Relaxed surfaces of Ta3Co16 (P63/m)

Miller indices refer to the conventional cell with roughly a = 11.2 Å, c = 4.1 Å. A slab's termination, or an adsorbate's site, needn't be the most stable one. Unless it was free, the lattice is the bulk crystal's, which may come from another functional.

A (10-10) slab (64 Co and 12 Ta atoms, net moment 71 μB), relaxed in r2SCAN with the first 41 atoms held:
76
Lattice="4.1393 0 0 0 11.1208 0 0 0 33.7882" pbc="T T F"
Co 3.104 0.565 11.947
Co 1.035 10.266 12.114
Co 3.104 7.221 12.375
Co 1.035 5.671 12.553
Ta 3.104 2.927 12.912
Co 1.035 1.42 13.093
Co 3.104 9.701 13.428
Ta 1.035 8.194 13.609
Co 3.104 5.45 13.968
Co 1.035 3.9 14.146
Co 3.104 0.855 14.407
Co 1.035 10.555 14.574
Co 3.104 7.53 15.065
Co 1.035 6.044 15.16
Co 3.104 3.358 15.468
Ta 1.035 1.765 15.621
Ta 3.104 9.959 15.97
Co 1.035 8.404 16.195
Co 3.104 5.56 16.471
Co 1.035 4.183 16.707
Co 3.104 1.183 17.081
Co 1.035 10.888 17.273
Co 1.035 6.454 17.545
Co 3.104 7.783 17.626
Co 3.104 3.448 17.818
Co 1.035 2.112 18.334
Co 1.035 8.898 18.526
Co 3.104 10.228 18.607
Co 3.104 5.793 18.879
Co 1.035 4.377 19.071
Co 3.104 1.377 19.445
Co 1.035 0 19.681
Co 3.104 8.277 19.957
Ta 1.035 6.722 20.182
Ta 3.104 3.795 20.531
Co 1.035 2.202 20.684
Co 3.104 10.637 20.992
Co 1.035 9.152 21.087
Co 3.104 6.126 21.578
Co 1.035 4.706 21.745
Co 3.104 1.66 22.006
Co 3.104 6.658 7.552
Co 1.035 5.367 7.727
Co 1.035 0.973 8.053
Co 3.104 2.323 8.063
Co 3.104 8.983 8.407
Co 1.035 7.592 8.593
Co 3.104 4.67 8.844
Co 1.035 3.276 8.892
Co 3.104 0.256 9.098
Co 1.035 9.868 9.307
Co 3.104 6.937 9.834
Co 1.035 5.514 10.056
Co 3.104 2.724 10.336
Ta 1.035 1.113 10.549
Ta 3.104 9.402 10.907
Co 1.035 7.784 10.997
Co 3.104 5.069 11.322
Co 1.035 3.573 11.457
Co 1.035 0.131 22.188
Ta 3.104 8.473 22.572
Co 1.035 6.975 22.751
Co 3.104 4.138 23.074
Ta 1.035 2.642 23.247
Co 3.104 10.981 23.591
Co 1.035 9.452 23.766
Co 3.104 6.406 24.094
Co 1.035 5.011 24.268
Co 3.104 2.03 24.702
Co 1.035 0.532 24.818
Co 3.104 8.933 25.136
Ta 1.035 7.363 25.16
Ta 3.104 4.343 25.469
Co 1.035 2.741 25.774
Co 3.104 0.004 25.968
Co 1.035 9.816 26.181

A (10-10) slab (64 Co and 12 Ta atoms, net moment 71.4 μB), relaxed in r2SCAN with the first 42 atoms held:
76
Lattice="4.1393 0 0 0 11.1208 0 0 0 33.8861" pbc="T T F"
Co 1.035 7.762 11.663
Co 3.104 5.077 11.971
Co 1.035 3.591 12.066
Co 3.104 0.565 12.557
Co 1.035 10.266 12.724
Co 3.104 7.221 12.985
Co 1.035 5.671 13.163
Ta 3.104 2.927 13.522
Co 1.035 1.42 13.703
Co 3.104 9.701 14.038
Ta 1.035 8.194 14.219
Co 3.104 5.45 14.578
Co 1.035 3.9 14.756
Co 3.104 0.855 15.017
Co 1.035 10.555 15.184
Co 3.104 7.53 15.675
Co 1.035 6.044 15.77
Co 3.104 3.358 16.078
Ta 1.035 1.765 16.231
Ta 3.104 9.959 16.58
Co 1.035 8.404 16.805
Co 3.104 5.56 17.081
Co 1.035 4.183 17.317
Co 3.104 1.183 17.691
Co 1.035 10.888 17.883
Co 1.035 6.454 18.155
Co 3.104 7.783 18.236
Co 3.104 3.448 18.428
Co 1.035 2.112 18.944
Co 1.035 8.898 19.136
Co 3.104 10.228 19.217
Co 3.104 5.793 19.489
Co 1.035 4.377 19.681
Co 3.104 1.377 20.055
Co 1.035 0 20.291
Co 3.104 8.277 20.567
Ta 1.035 6.722 20.792
Ta 3.104 3.795 21.141
Co 1.035 2.202 21.294
Co 3.104 10.637 21.602
Co 1.035 9.152 21.697
Co 3.104 6.126 22.188
Co 3.104 11.017 7.59
Co 1.035 9.693 7.806
Co 3.104 6.739 8.167
Co 1.035 5.39 8.333
Co 1.035 0.886 8.518
Co 3.104 2.276 8.681
Co 3.104 9.03 8.849
Co 1.035 7.61 9.182
Co 3.104 4.684 9.435
Co 1.035 3.276 9.502
Co 3.104 0.237 9.874
Co 1.035 9.901 10.087
Co 3.104 6.931 10.449
Co 1.035 5.516 10.659
Co 3.104 2.747 10.945
Ta 1.035 1.158 11.163
Ta 3.104 9.356 11.548
Co 1.035 4.701 22.375
Co 3.104 1.672 22.602
Co 1.035 0.122 22.805
Ta 3.104 8.485 23.186
Co 1.035 6.979 23.351
Co 3.104 4.132 23.683
Ta 1.035 2.635 23.901
Co 3.104 11.003 24.217
Co 1.035 9.439 24.404
Co 3.104 6.409 24.73
Co 1.035 5.026 24.892
Co 1.035 0.509 25.339
Co 3.104 1.922 25.32
Co 3.104 9.052 25.641
Ta 1.035 7.393 25.701
Ta 3.104 4.289 26.06
Co 1.035 2.75 26.422

A (11-20) slab (64 Co and 12 Ta atoms, net moment 65.6 μB), relaxed in r2SCAN:
76
Lattice="4.1393 0 0 0 19.2617 0 0 0 26.1471" pbc="T T F"
Co 1.035 2.89 7.568
Ta 1.035 0.332 7.874
Co 3.104 4.1 8.155
Co 3.104 1.769 8.341
Co 1.035 17.07 8.278
Co 1.035 14.747 8.464
Ta 1.035 12.136 8.675
Co 3.104 18.351 8.681
Co 1.035 9.475 8.93
Co 3.104 15.957 8.945
Co 3.104 13.553 9.064
Ta 1.035 6.839 9.217
Co 3.104 10.732 9.198
Co 1.035 4.266 9.431
Co 3.104 8.307 9.629
Co 1.035 1.862 9.862
Co 3.104 5.595 9.993
Co 1.035 18.576 10.261
Co 3.104 3.167 10.358
Co 1.035 16.103 10.446
Co 3.104 0.688 10.455
Co 1.035 13.66 10.631
Co 1.035 10.934 10.805
Co 3.104 17.379 10.88
Co 1.035 8.434 11.086
Co 3.104 14.95 11.181
Ta 3.104 12.297 11.293
Co 1.035 5.8 11.458
Co 3.104 9.771 11.607
Co 1.035 3.435 11.72
Co 1.035 0.907 12.031
Ta 3.104 7.235 11.963
Co 3.104 4.59 12.382
Co 1.035 17.504 12.384
Co 3.104 2.223 12.571
Co 1.035 14.988 12.651
Co 1.035 12.59 12.94
Ta 3.104 18.938 12.979
Ta 1.035 9.954 13.168
Co 3.104 16.303 13.207
Co 3.104 13.905 13.496
Co 1.035 7.407 13.576
Co 1.035 5.04 13.765
Co 3.104 11.388 13.763
Co 3.104 8.724 14.116
Ta 1.035 2.396 14.184
Co 3.104 6.195 14.427
Co 1.035 19.122 14.54
Co 3.104 3.831 14.689
Ta 1.035 16.596 14.854
Co 1.035 13.942 14.966
Co 3.104 1.197 15.062
Co 1.035 11.513 15.267
Co 3.104 17.959 15.342
Co 3.104 15.233 15.516
Co 1.035 8.943 15.692
Co 3.104 12.79 15.701
Co 1.035 6.464 15.789
Co 3.104 10.317 15.887
Co 1.035 4.036 16.154
Co 3.104 7.768 16.285
Co 1.035 1.324 16.518
Co 3.104 5.365 16.716
Ta 3.104 2.792 16.93
Co 1.035 18.161 16.949
Co 1.035 15.339 17.083
Co 3.104 0.156 17.217
Co 1.035 12.936 17.202
Co 1.035 10.542 17.466
Ta 3.104 16.757 17.472
Co 3.104 14.146 17.683
Co 1.035 7.861 17.806
Co 3.104 11.823 17.869
Co 1.035 5.531 17.992
Ta 3.104 9.299 18.274
Co 3.104 6.741 18.579
